Relaxed crystal structures

LaAu5In (I-4m2), relaxed in r2SCAN:
{"group": "I-4m2", "cell": {"a": 7.234, "c": 5.5}, "sites": [["La", "2a", 0, 0, 0], ["Au", "2c", 0, 0.5, 0.25], ["Au", "8g", 0.306, 0.306, 0], ["In", "2d", 0, 0.5, 0.75]]}

Au2Cd2In (P-3m1), no spin, relaxed in r2SCAN:
{"group": "P-3m1", "cell": {"a": 4.629, "c": 5.782}, "sites": [["Au", "2d", "1/3", "2/3", 0.1626], ["In", "1a", 0, 0, 0], ["Cd", "2d", "1/3", "2/3", 0.6418]]}

LaAu2 (I4/mmm), relaxed in r2SCAN:
{"group": "I4/mmm", "cell": {"a": 3.912, "c": 9.388}, "sites": [["La", "2a", 0, 0, 0], ["Au", "4e", 0, 0, 0.3334]]}
